Relaxed structures: Pnma ScAlO3(100) on P2/c ScNbO4(110)

1 cell of ScAlO3(100) on 1 of ScNbO4(110), with [001] along [001]; the film is strained by +4.1% and +2.8% in the plane and −1.9% along its normal. The learned potential PET-MAD placed the film on the substrate, for up to three pairs of terminations. DFT then relaxed up to 6 Å on each side of the interface, with the rest of the substrate held and the rest of the film rigid, and the same atoms of each slab alone.

The interface (14 Al, 10 Nb, 82 O and 24 Sc atoms), relaxed in r2SCAN+rVV10:
130
Lattice="5.0889 0 0 -0.0962 7.4417 0 0 0 50.4" pbc="T T F"
O 3.832 0.839 6.901
O 4.315 4.289 6.957
Sc 4.082 6.288 7.537
Nb 3.822 2.581 7.633
O 2.097 2.981 8.026
O 0.758 6.882 8.134
O 4.709 2.303 9.273
O 3.103 5.982 9.268
Nb 1.427 6.907 9.849
Sc 1.402 3.164 9.9
O 2.261 1.176 10.1
O 0.499 4.988 10.135
O 4.894 7.287 10.925
O 3.152 3.673 10.973
Sc 3.98 1.618 11.193
Nb 3.972 5.343 11.201
O 2.365 6.351 11.708
O 0.609 2.643 11.828
O 4.734 5.283 12.914
O 3.023 1.581 13.008
Nb 1.417 2.604 13.523
Sc 1.369 6.321 13.526
O 2.19 4.303 13.746
O 0.478 0.673 13.78
O 4.899 2.946 14.616
O 3.091 6.758 14.65
Nb 3.961 1.015 14.873
Sc 3.913 4.74 14.869
O 2.355 2.038 15.387
O 0.547 5.778 15.482
O 4.734 0.959 16.585
O 2.926 4.699 16.68
Sc 1.369 1.997 17.198
Nb 1.32 5.722 17.194
O 2.094 7.421 17.417
O 0.382 3.791 17.451
O 3.091 2.433 18.322
O 4.803 6.064 18.288
Sc 3.913 0.416 18.541
Nb 3.865 4.132 18.544
O 2.259 5.156 19.059
O 0.547 1.454 19.154
O 4.675 4.1 20.245
O 2.923 0.377 20.347
Nb 1.323 1.4 20.863
Sc 1.312 5.111 20.892
O 2.14 3.072 21.079
O 0.308 6.881 21.16
O 4.785 1.75 21.914
O 3.015 5.559 21.995
Sc 3.886 3.577 22.161
Nb 3.775 7.278 22.211
O 2.187 0.787 22.754
O 0.563 4.407 22.837
O 4.355 7.338 23.95
O 3.104 3.674 24.035
Sc 1.231 0.45 24.485
Nb 1.403 4.024 24.507
O 0.653 2.365 24.984
O 1.035 5.847 25.176
O 2.018 0.603 26.404
O 1.936 3.914 26.582
O 4.066 2.304 27.158
Sc 1.151 5.992 27.159
Sc 0.97 2.195 27.319
Al 3.497 0.55 27.466
Al 3.479 4.018 27.513
O 3.121 6.034 27.538
O 0.065 0.077 28.193
O -0.025 4.614 28.287
O 2.569 0.919 28.944
O 2.627 3.817 29.057
O 0.386 2.315 29.611
Sc 3.595 5.967 29.605
Al 1.005 0.505 29.858
Al 0.972 4.112 29.869
O 1.539 6.044 30.051
Sc 3.447 2.307 30.233
O 4.556 4.64 30.929
O 4.484 7.411 30.883
O 2.022 0.918 31.427
O 1.989 3.675 31.426
Sc 0.835 6.032 32.14
O 4.162 2.302 32.216
Al 3.567 0.443 32.452
Al 3.518 4.164 32.452
O 2.876 6.025 32.687
Sc 1.113 2.295 32.762
O -0.04 4.651 33.478
O -0.074 7.41 33.474
O 2.55 0.93 33.987
O 2.52 3.69 33.991
Sc 3.609 6.015 34.702
O 0.38 2.304 34.778
Al 1.021 0.444 35.014
Al 0.975 4.163 35.013
O 1.569 6.023 35.25
Sc 3.428 2.311 35.325
O 4.518 4.639 36.039
O 4.484 7.397 36.038
O 1.989 3.675 36.55
O 2.022 0.918 36.55
O 4.162 2.302 37.34
Sc 0.835 6.032 37.264
Al 3.567 0.443 37.576
Al 3.518 4.164 37.576
O 2.876 6.025 37.811
Sc 1.113 2.295 37.886
O -0.04 4.651 38.602
O -0.074 7.41 38.598
O 2.529 0.928 39.109
O 2.489 3.692 39.111
Sc 3.597 6.01 39.791
O 0.391 2.303 40.008
Al 1.037 0.39 40.157
Al 0.978 4.209 40.158
O 1.576 6.02 40.416
Sc 3.368 2.323 40.467
O 4.465 4.598 41.04
O 4.454 7.402 41.058
O 2.058 0.891 41.734
O 2.021 3.705 41.744
O 3.935 2.298 42.545
Al 3.676 0.307 42.582
Al 3.616 4.316 42.589
Sc 0.916 6.048 42.611
Sc 0.789 2.303 42.83
O 2.915 6.031 42.983
O 0.162 0.299 43.516
O 0.097 4.353 43.509

The strained slab of Pnma ScAlO3(100) alone (14 Al, 42 O and 14 Sc atoms), relaxed in r2SCAN+rVV10:
70
Lattice="5.0889 0 0 -0.0962 7.4417 0 0 0 30.24" pbc="T T F"
O 1.88 0.568 6.628
O 1.844 3.965 6.65
O 4.111 2.29 7.155
Sc 1.158 6.014 7.314
Sc 1.028 2.257 7.518
Al 3.418 4.002 7.55
Al 3.453 0.571 7.553
O 3.106 6.022 7.591
O 5.012 4.619 8.4
O 4.974 7.436 8.403
O 2.572 0.929 9.072
O 2.578 3.736 9.107
O 0.366 2.305 9.714
Sc 3.659 5.99 9.666
Al 1 0.491 9.977
Al 0.966 4.112 9.975
O 1.556 6.022 10.119
Sc 3.438 2.311 10.348
O 4.548 4.631 11.027
O 4.501 7.392 11.021
O 2.019 0.913 11.536
O 1.986 3.669 11.535
Sc 0.832 6.027 12.249
O 4.159 2.296 12.325
Al 3.564 0.437 12.561
Al 3.516 4.158 12.561
O 2.873 6.019 12.796
Sc 1.111 2.289 12.871
O -0.043 4.646 13.587
O -0.077 7.404 13.583
O 2.548 0.924 14.096
O 2.518 3.685 14.1
Sc 3.607 6.01 14.811
O 0.377 2.299 14.887
Al 1.019 0.438 15.123
Al 0.972 4.158 15.122
Sc 3.425 2.305 15.434
O 1.567 6.018 15.359
O 4.516 4.634 16.148
O 4.482 7.391 16.148
O 2.019 0.913 16.66
O 1.986 3.669 16.659
O 4.159 2.296 17.449
Sc 0.832 6.027 17.373
Al 3.564 0.437 17.685
Al 3.516 4.158 17.685
O 2.873 6.019 17.92
Sc 1.111 2.289 17.995
O -0.043 4.646 18.711
O -0.077 7.404 18.707
O 2.526 0.923 19.219
O 2.486 3.687 19.22
Sc 3.594 6.005 19.9
O 0.388 2.298 20.117
Al 1.034 0.384 20.266
Al 0.975 4.204 20.268
O 1.574 6.014 20.525
Sc 3.366 2.318 20.576
O 4.462 4.593 21.149
O 4.452 7.396 21.167
O 2.055 0.886 21.843
O 2.019 3.699 21.853
Al 3.673 0.301 22.691
O 3.933 2.292 22.654
Al 3.613 4.311 22.698
Sc 0.914 6.042 22.721
Sc 0.786 2.298 22.939
O 2.912 6.025 23.092
O 0.159 0.294 23.625
O 0.094 4.348 23.618
